Relaxed structures from a DFT study of an O vacancy near the interface of amorphous Al2O3 on amorphous SiO2

They can include metastable forms and reference structures, such as a clean host or a free molecule. Learned potentials proposed many of the starting structures, and made any amorphous part.

A periodic cell (Al104O295Si70), relaxed in HSE06:
469
Lattice="11 11 0 -11 11 0 0 0 24.3453" pbc="T T T"
Al 2.15 19.836 0.038
Al 2.509 2.877 0.097
Al -5.591 12.006 0.082
O 0.791 13.222 0.081
O 3.639 9.169 0.183
Al 5.547 12.121 0.173
Al 2.58 13.529 0.173
O 0.985 2.023 0.261
O 2.885 6.372 0.251
Si -3.966 7.468 0.284
O -7.025 8.858 0.33
O 2.992 16.986 0.349
Si -2.224 5.21 0.438
Si 6.924 7.566 0.362
O -6.856 13.21 0.432
Si -2.261 16.33 0.429
O 4.493 13.448 0.545
O -8.794 10.54 0.66
O 2.5 11.676 0.744
Al -0.59 14.004 0.744
Al -5.095 15.939 0.673
Al 5.857 15.853 0.653
Al -0.485 2.892 0.818
Al 0.652 11.605 0.811
Al -10.473 11.372 0.861
O -1.28 1.399 1.248
O -3.462 4.4 1.158
O -5.006 6.598 1.212
Al -1.231 7.795 1.245
O -1.381 12.493 1.196
O -3.455 15.466 1.175
Al -1.243 18.853 1.218
O 5.9 6.646 1.284
O -2.972 8.353 1.267
O 7.988 8.414 1.286
Al 3.57 10.523 1.473
O 1.761 8.097 1.592
Al -7.284 10.182 1.586
O 1.796 19.076 1.603
O 2.607 3.602 1.746
O -1.529 6.074 1.659
O 5.175 11.229 1.716
O -5.89 11.251 1.713
O -1.563 17.147 1.669
O 2.572 14.379 1.785
Al 2.374 17.405 1.898
Al 2.344 6.466 2.008
O -5.638 15.151 2.121
Al -6.835 13.923 2.151
Al 4.202 14.021 2.222
O 5.354 15.31 2.245
O -0.123 3.58 2.393
O -0.169 14.611 2.35
O 0.544 10.907 2.489
Al -2.477 12.283 2.525
Al 8.542 12.289 2.547
O -0.549 8.561 2.61
O -10.465 10.887 2.595
O -0.518 19.556 2.592
Al 1.168 9.243 2.835
O -3.514 10.866 2.761
O 7.513 10.887 2.801
O 1.176 16.545 2.848
O 1.152 5.56 2.869
Al -3.626 9.119 2.861
Al 7.383 9.153 2.911
Al 1.213 20.227 2.871
Al -3.909 4.189 3.027
Al -0.72 5.182 2.98
Al -5.611 6.805 2.958
Al 5.383 6.841 3.047
O -5.22 8.488 3.007
O 2.982 9.978 3.048
O -3.914 13.302 3.024
O 7.093 13.324 2.993
Al -3.912 15.155 3.022
Al -0.709 16.211 2.957
O 5.814 8.489 3.122
Al 1.475 14.687 3.127
Al 1.504 3.71 3.158
O -7.976 9.926 3.167
Al -5.071 11.889 3.241
Al 5.93 11.91 3.241
O 3.627 17.539 3.222
O 3.619 6.535 3.257
O -6.6 13.004 3.626
O -2.269 4.428 3.695
O 4.428 13.015 3.651
O -2.284 15.451 3.677
O 1.629 2.036 3.896
Al 0.273 11.887 3.936
Al 0.286 0.927 3.988
O -4.61 5.703 3.988
O -1.441 12.384 3.967
O 9.561 12.405 3.994
O 1.56 13.04 3.97
O -4.689 16.621 3.973
O -2.639 8.413 4.11
O 8.399 8.418 4.11
O -0.837 6.287 4.329
Al -0.833 8.018 4.342
O -0.81 17.284 4.33
Al -0.815 19.012 4.337
O 2.727 4.114 4.416
O 2.74 15.097 4.375
O 0.973 8.554 4.469
O 0.959 19.575 4.506
Al 3.838 10.312 4.569
O 5.533 10.859 4.645
Al -7.152 10.318 4.668
O -5.462 10.868 4.668
Al 3.02 5.774 4.833
Al 3.017 16.771 4.768
Al -7.873 13.371 4.98
Al 3.118 13.366 4.962
Al -1.853 16.191 5.341
O -0.141 3.282 5.446
Al -1.89 5.221 5.351
O 0.222 10.886 5.442
Al -1.636 13.401 5.407
O -0.224 14.415 5.392
Al -1.627 2.382 5.456
O 3.551 8.837 5.538
O -10.779 10.923 5.492
O 2.975 11.536 5.543
O -7.453 8.838 5.605
O -8.032 11.56 5.591
Al -4.792 5.976 5.793
Al -3.126 8.243 5.823
Al 7.884 8.225 5.814
O 4.39 16.716 5.819
Al -4.777 16.951 5.802
O 4.399 5.726 5.854
Al 1.869 8.36 5.931
O -2.679 14.668 6.047
O -2.998 17.4 6.003
Al 1.864 19.35 5.956
O -2.641 3.683 6.07
O -2.989 6.427 6.064
O 1.987 6.624 6.139
O -3.047 10.063 6.122
O 7.955 10.053 6.11
O 1.984 17.612 6.116
O 6.101 7.741 6.189
O -4.905 7.753 6.198
O -1.167 8.38 6.178
Al -4.517 11.054 6.225
Al 6.484 11.055 6.192
O -1.171 19.364 6.198
Al -1.32 10.438 6.435
Al 9.672 10.434 6.461
Al 1.589 11.167 6.55
O 6.567 12.699 6.549
Al -9.413 11.165 6.6
O -4.455 12.689 6.607
O -0.704 5.484 6.719
O -1.503 12.252 6.719
O -7.498 13.991 6.676
O 3.496 13.982 6.661
O -0.718 16.508 6.746
Al 4.71 8.578 6.837
O 9.456 12.238 6.774
Al -6.293 8.557 6.885
Al -0.035 3.93 7.038
Al -0.05 14.949 7.024
O 6.082 15.617 7.031
O -4.917 15.615 7.058
O 5.579 10.036 7.24
Al -3.911 14.186 7.168
Al 7.09 14.19 7.152
Al 4.324 4.561 7.291
O -9.313 9.523 7.348
O 1.689 9.53 7.318
O -5.43 10.028 7.26
Al 4.317 15.559 7.257
Al -1.217 6.902 7.612
Al -1.198 17.934 7.623
O 1.258 1.466 7.715
O 1.531 4.25 7.689
O 1.256 12.466 7.672
O 1.523 15.246 7.667
Al 1.818 16.959 7.826
Al 1.818 5.962 7.857
Al 2.501 2.823 8.249
O -0.901 10.497 8.174
O 10.113 10.483 8.196
Al 2.497 13.823 8.226
Al -0.504 1.318 8.343
Al -0.501 12.323 8.315
O 3.517 16.873 8.329
O -0.886 3.115 8.386
O 3.518 5.87 8.352
O -0.893 14.117 8.366
O 0.431 6.966 8.467
O -2.26 8.124 8.507
O -7.016 8.752 8.52
O 3.983 8.753 8.475
O 0.454 17.983 8.462
O -2.261 19.128 8.521
O -2.294 5.702 8.762
O -2.302 16.708 8.761
Al -8.583 9.384 9.015
Al 2.421 9.388 8.986
Al -5.305 9.607 8.998
Al 5.697 9.607 8.975
O -3.652 14.306 8.965
O 7.342 14.305 8.951
O -6.756 14.609 8.975
O 4.239 14.613 8.954
Al -2.082 9.718 9.213
Al 8.919 9.718 9.231
Al -2.037 4.051 9.35
O -3.695 10.386 9.319
O 7.306 10.39 9.311
Al -2.034 15.059 9.342
Al -3.266 7.007 9.417
Al -3.275 18.008 9.415
O -4.792 7.92 9.629
O 6.203 7.925 9.629
O -5.957 11.108 9.724
O 5.044 11.11 9.701
Al -5.183 14.649 9.844
Al 5.808 14.651 9.825
O 1.917 2.732 9.94
O 2.414 10.858 9.944
O 1.913 13.732 9.916
O -8.586 10.856 9.969
Al 3.701 5.338 10.135
Al 3.694 16.34 10.118
O -0.177 1.032 10.18
O 1.735 5.46 10.182
Al 0.658 6.885 10.245
O -0.176 12.036 10.156
O 1.736 16.454 10.168
Al 0.666 17.881 10.239
O 1.887 8.212 10.284
O 1.881 19.213 10.309
O -5.401 16.29 10.401
O 5.593 16.29 10.386
Al -4.345 11.633 10.518
Al 6.654 11.639 10.503
O -1.483 9.869 10.818
O 9.503 9.872 10.839
Al -9.428 12.239 10.809
Al 1.572 12.242 10.787
O -1.239 4.153 10.896
O -2.718 12.215 10.909
O 8.279 12.222 10.904
O -1.234 15.154 10.887
O -3.235 6.742 11.146
O 3.993 6.874 11.114
Al -6.989 10.818 11.109
Al 4.011 10.823 11.085
O -5.088 13.395 11.107
O 5.907 13.406 11.094
O -3.237 17.749 11.144
O 3.985 17.869 11.113
Al -5.161 6.963 11.218
Al 5.845 6.972 11.225
O -0.697 7.257 11.198
Si -1.355 11.415 11.184
Si 9.636 11.418 11.201
O -0.696 18.251 11.183
Al 1.512 3.955 11.276
Al 1.507 14.956 11.263
Si 2.917 7.984 11.601
Si 2.915 18.977 11.622
O 3.321 4.149 11.674
O 3.311 15.151 11.667
O -7.334 9.319 11.883
O 3.668 9.326 11.861
O -5.198 10.9 11.944
O 5.798 10.911 11.927
O 3.088 11.993 12.027
O -7.913 11.989 12.051
Si -1.959 18.069 12.148
O 0.933 2.355 12.192
O -3.416 3.972 12.244
Si -1.963 7.067 12.158
O 0.936 13.359 12.171
O -3.411 14.961 12.243
Si -1.837 4.281 12.394
Si -1.832 15.281 12.385
O 0.915 4.937 12.616
Si -4.563 13.937 12.602
Si 6.423 13.954 12.591
O 0.9 15.942 12.601
O 1.985 7.368 12.747
O -0.82 11.62 12.694
O 10.163 11.625 12.713
O -5.013 7.738 12.79
O 6.002 7.753 12.797
O 1.982 18.365 12.77
O -1.752 16.743 13.042
O -1.748 5.742 13.051
O -2.452 8.223 13.171
O -2.432 19.235 13.157
Si -0.222 2.001 13.314
Si 3.711 4.019 13.267
Si -0.216 13.001 13.295
O -5.689 14.84 13.329
O 5.298 14.859 13.318
Si 3.695 15.022 13.262
O -1.27 3.193 13.412
O -1.265 14.19 13.399
Si -4.919 11.222 13.504
Si 6.08 11.237 13.485
O -4.144 12.662 13.509
O 6.841 12.681 13.499
Si 1.666 5.976 13.555
Si 1.636 16.971 13.564
Si -7.765 12.107 13.683
Si 3.235 12.103 13.659
Si -3.955 8.376 13.813
Si 7.07 8.405 13.801
O 3.103 5.316 14.022
O -7.895 13.689 13.992
O 3.103 13.682 13.978
O 3.07 16.302 14.031
O -4.145 9.981 14.136
O 6.878 10.01 14.111
O -6.358 11.502 14.181
O 4.638 11.495 14.164
O -8.881 11.197 14.396
O 2.116 11.19 14.363
O 0.739 6.394 14.782
O 0.164 12.734 14.833
O 0.687 17.388 14.781
O 0.157 1.729 14.852
O -4.033 7.668 15.267
O 7.018 7.733 15.271
Si 1.086 11.618 15.536
Si -9.921 11.617 15.563
O 0.277 10.364 16.095
O 0.273 21.362 16.127
Si 0.085 6.49 16.23
Si 0.01 17.499 16.223
O -1.099 5.417 16.491
O -0.532 7.963 16.465
O -1.177 16.418 16.466
O -0.606 18.977 16.466
O 1.915 12.279 16.728
O -9.096 12.286 16.755
Si -4.127 7.78 16.869
Si 6.889 7.838 16.868
Si -0.263 9.352 17.226
O 1.251 6.206 17.297
O 5.416 7.325 17.302
O -3.921 9.371 17.268
O 7.157 9.404 17.329
O 1.172 17.243 17.301
Si -0.248 20.335 17.259
O -5.534 7.163 17.374
O -3.102 6.73 17.549
O -3.208 17.682 17.546
O -2.882 12.157 17.566
O 8.221 12.178 17.584
O 1.737 14.694 17.644
O 1.844 3.669 17.748
Si -2.065 5.529 17.792
Si -2.15 16.492 17.768
O -1.551 9.962 17.944
O -2.699 4.019 17.98
O -7.722 8.23 17.988
O 3.165 8.244 17.951
Si -3.036 10.545 18.007
O -2.776 14.976 17.979
Si 1.997 2.119 18.109
O 9.515 9.973 18.055
Si 8.036 10.585 18.077
Si 1.961 13.165 18.052
Si 1.945 5.175 18.301
Si 4.236 7.094 18.337
Si 1.858 16.173 18.271
O 3.419 16.597 18.334
O 3.499 5.643 18.358
Si -6.748 6.997 18.395
O 0.811 20.02 18.418
O 0.745 9.106 18.451
Si -2.942 13.467 18.591
Si 8.117 13.512 18.573
O -7.565 12.841 18.797
O 3.409 12.964 18.751
O -1.175 6.089 19.043
Si -8.733 8.9 19.044
Si 2.226 9.009 19.005
O -1.268 17.067 19.008
O 0.875 12.603 19.134
O 0.892 1.561 19.176
O 6.64 13.312 19.235
O 2.804 10.467 19.25
O -4.379 13.233 19.336
O -8.227 10.369 19.396
O -3.663 10.672 19.497
O 7.381 10.786 19.556
O 1.163 5.19 19.727
O 1.053 16.131 19.685
O -1.815 2.37 19.809
O -1.844 13.311 19.795
O 4.713 7.309 19.894
Si -7.542 11.698 19.946
Si 3.454 11.793 19.868
O -6.308 7.117 19.963
O 4.952 11.451 20.227
Si -4.531 11.851 20.191
Si 6.452 11.983 20.157
Si -0.269 5.687 20.331
O -6.048 11.38 20.329
Si -0.376 16.631 20.289
O 2.292 8.149 20.392
O 2.293 18.957 20.362
Si 0.95 1.378 20.799
Si 0.945 12.458 20.762
O -1.413 15.608 21.003
O -1.27 4.644 21.057
Si 3.658 7.607 21.078
O 2.519 12.247 21.127
Si -1.265 3.064 21.177
O -8.475 12.217 21.189
Si -1.321 14.031 21.165
Si 3.599 18.375 21.151
O 0.092 0.164 21.399
O 0.291 2.692 21.438
O 0.07 11.26 21.371
O 0.261 13.767 21.38
O 0.118 6.668 21.534
O -0.024 17.63 21.478
O -4.094 12.067 21.695
O 6.767 12.38 21.666
O -0.94 19.917 21.949
O 3.368 6.333 22.021
O 4.214 8.801 22.009
O -0.66 8.968 22.034
O 3.269 17.078 22.026
O -6.784 8.568 22.064
O -2.115 2.593 22.456
Si 10.188 10.408 22.512
O -2.15 13.539 22.458
Si -0.609 10.463 22.604
Si -0.009 18.765 22.597
Si 0.226 7.783 22.697
O 8.705 11.002 22.66
Si 7.889 12.374 22.803
Si -3.059 12.276 22.89
O 1.488 19.26 22.946
O -2.098 10.984 22.968
O 2.5 4.111 23.26
Si 3.439 5.39 23.327
Si -6.081 9.183 23.344
O -5.993 10.761 23.326
O 5.058 10.955 23.346
O 2.733 14.749 23.275
Si 4.803 9.41 23.355
Si 3.48 16.154 23.364
O 5.096 15.951 23.507
O 4.962 4.973 23.622
O -4.66 8.444 23.594
O 6.113 8.529 23.752
O -3.05 6.323 23.906
O -3.223 17.394 23.946
O 0.238 10.414 23.977
O -0.677 18.401 24.023
O -0.174 21.356 23.996
O -0.536 7.424 24.088
O -1.135 4.209 24.245
Al 2.179 8.082 24.191
O -3.968 12.548 24.2
O 7.185 12.558 24.233
O -1.226 15.333 24.162
